Relaxed structures: Pnma LaLuO3(100) on F-43m InP(110)

1 cell of LaLuO3(100) on 2 of InP(110), with [001] along [001]; the film is strained by +1.9% and +0.4% in the plane and −0.8% along its normal. The learned potential PET-MAD placed the film on the substrate, for up to three pairs of terminations. DFT then relaxed up to 6 Å on each side of the interface, with the rest of the substrate held and the rest of the film rigid, and the same atoms of each slab alone.

The interface (22 In, 14 La, 14 Lu, 42 O and 22 P atoms), relaxed in r2SCAN+rVV10:
114
Lattice="0 5.886 0 -8.3241 0 0 0 0 56" pbc="T T F"
P -6.245 4.235 6.905
P -2.083 4.235 6.905
In -4.165 5.468 7.566
In -0.003 5.468 7.566
In -6.24 2.93 9.125
In -2.079 2.93 9.125
P -8.322 1.466 9.225
P -4.16 1.466 9.225
P -6.242 4.383 11.259
P -2.08 4.383 11.259
In -8.322 5.865 11.319
In -4.16 5.865 11.319
P -4.162 1.472 13.365
P 0 1.472 13.365
In -6.243 2.943 13.365
In -2.081 2.943 13.365
In -4.162 0 15.446
In 0 0 15.446
P -6.243 4.415 15.446
P -2.081 4.415 15.446
P -4.162 1.472 17.527
P 0 1.472 17.527
In -6.243 2.943 17.527
In -2.081 2.943 17.527
In -4.162 0 19.608
In 0 0 19.608
P -6.243 4.415 19.608
P -2.081 4.415 19.608
P -4.162 1.472 21.689
P 0 1.472 21.689
In -6.243 2.943 21.689
In -2.081 2.943 21.689
P -6.243 4.392 23.799
P -2.08 4.421 23.767
In -8.311 5.879 23.758
In -4.174 5.879 23.758
P -8.318 1.484 25.826
P -4.167 1.484 25.825
In -2.08 2.944 25.848
In -6.243 2.965 25.934
In -0.066 5.749 27.757
In -4.092 5.75 27.755
P -2.081 4.192 28.039
P -6.242 4.301 28.113
O -3.96 0.859 29.63
O -0.19 0.859 29.631
Lu -4.086 2.793 30.576
Lu -0.056 2.793 30.579
La -6.235 0.046 30.69
O -6.233 2.336 30.941
La -2.074 5.753 30.897
O -2.071 3.397 31.03
O -7.871 4.59 31.747
O -4.596 4.59 31.745
O -3.762 1.659 32.343
O -0.379 1.66 32.346
La -6.231 2.93 33.268
O -2.072 5.2 33.299
La -2.071 2.823 33.621
Lu -4.138 5.79 33.563
Lu -0.004 5.789 33.565
O -6.234 0.543 33.664
O -7.783 4.036 34.702
O -4.678 4.038 34.702
O -3.637 1.086 35.292
O -0.524 1.078 35.294
O -2.067 3.559 36.181
La -6.226 5.734 36.187
Lu -8.31 2.865 36.459
Lu -4.149 2.864 36.458
O -6.232 2.175 36.737
La -2.069 5.884 36.728
O -4.656 4.647 37.62
O -7.772 4.654 37.622
O -3.614 1.712 38.249
O -0.498 1.704 38.25
La -6.231 2.944 39.143
O -2.068 5.12 39.131
Lu -8.309 5.809 39.411
Lu -4.149 5.809 39.41
O -6.228 0.619 39.69
La -2.065 2.788 39.681
O -7.797 4.03 40.578
O -4.687 4.022 40.577
O -3.637 1.086 41.198
O -0.524 1.078 41.2
O -2.067 3.559 42.087
La -6.226 5.734 42.094
Lu -8.31 2.865 42.366
Lu -4.149 2.864 42.365
O -6.232 2.175 42.644
La -2.069 5.884 42.635
O -4.656 4.647 43.526
O -7.772 4.654 43.528
O -3.614 1.712 44.156
O -0.498 1.704 44.156
La -6.224 2.938 45.011
O -2.06 5.148 45.116
Lu -4.148 5.839 45.349
Lu -8.296 5.837 45.353
O -6.222 0.626 45.647
La -2.056 2.746 45.648
O -7.83 3.959 46.404
O -4.627 3.972 46.414
O -3.594 1.19 47.106
O -0.526 1.188 47.108
O -2.059 3.435 48.059
Lu -8.204 3.038 48.23
Lu -4.24 3.042 48.231
La -6.217 5.876 48.15
La -2.058 5.716 48.442
O -6.22 2.252 48.575
O -8.161 4.994 49.1
O -4.276 4.996 49.108

The strained slab of Pnma LaLuO3(100) alone (14 La, 14 Lu and 42 O atoms), relaxed in r2SCAN+rVV10:
70
Lattice="0 5.886 0 -8.3241 0 0 0 0 33.6" pbc="T T F"
O -4.012 0.773 7.143
O -0.128 0.773 7.144
O -2.07 3.474 7.668
La -6.232 0.042 7.841
Lu -4.053 2.709 8.008
Lu -0.086 2.709 8.01
O -6.232 2.359 8.139
La -2.07 5.758 8.081
O -7.799 4.546 9.127
O -4.664 4.546 9.126
O -3.684 1.771 9.806
O -0.455 1.77 9.808
La -6.23 3.004 10.591
O -2.07 5.139 10.578
Lu -4.136 5.802 10.869
Lu -0.004 5.801 10.87
O -6.233 0.594 11.017
La -2.07 2.826 11.187
O -7.792 4.074 12.088
O -4.667 4.077 12.087
O -3.635 1.092 12.67
O -0.522 1.084 12.672
O -2.065 3.565 13.559
La -6.225 5.74 13.566
Lu -8.308 2.871 13.838
Lu -4.148 2.87 13.837
La -2.068 0.004 14.107
O -6.23 2.18 14.116
O -7.771 4.66 15
O -4.654 4.653 14.998
O -3.612 1.718 15.628
O -0.497 1.709 15.628
La -6.23 2.95 16.521
O -2.067 5.126 16.51
Lu -8.308 5.815 16.79
Lu -4.147 5.815 16.789
O -6.227 0.625 17.069
La -2.064 2.794 17.059
O -7.795 4.035 17.957
O -4.686 4.028 17.956
O -3.635 1.092 18.577
O -0.522 1.084 18.579
O -2.065 3.565 19.466
La -6.225 5.74 19.472
Lu -8.308 2.871 19.745
Lu -4.148 2.87 19.744
La -2.068 0.004 20.013
O -6.23 2.18 20.023
O -7.771 4.66 20.907
O -4.654 4.653 20.905
O -3.612 1.718 21.534
O -0.497 1.709 21.535
La -6.223 2.944 22.39
O -2.059 5.154 22.495
Lu -8.295 5.843 22.731
Lu -4.147 5.845 22.728
O -6.22 0.632 23.026
La -2.054 2.752 23.027
O -7.829 3.965 23.783
O -4.626 3.978 23.793
O -3.592 1.196 24.485
O -0.524 1.194 24.486
O -2.057 3.441 25.438
La -6.216 5.882 25.529
Lu -8.202 3.044 25.609
Lu -4.238 3.047 25.609
La -2.057 5.722 25.82
O -6.218 2.258 25.954
O -8.16 5 26.479
O -4.275 5.002 26.487
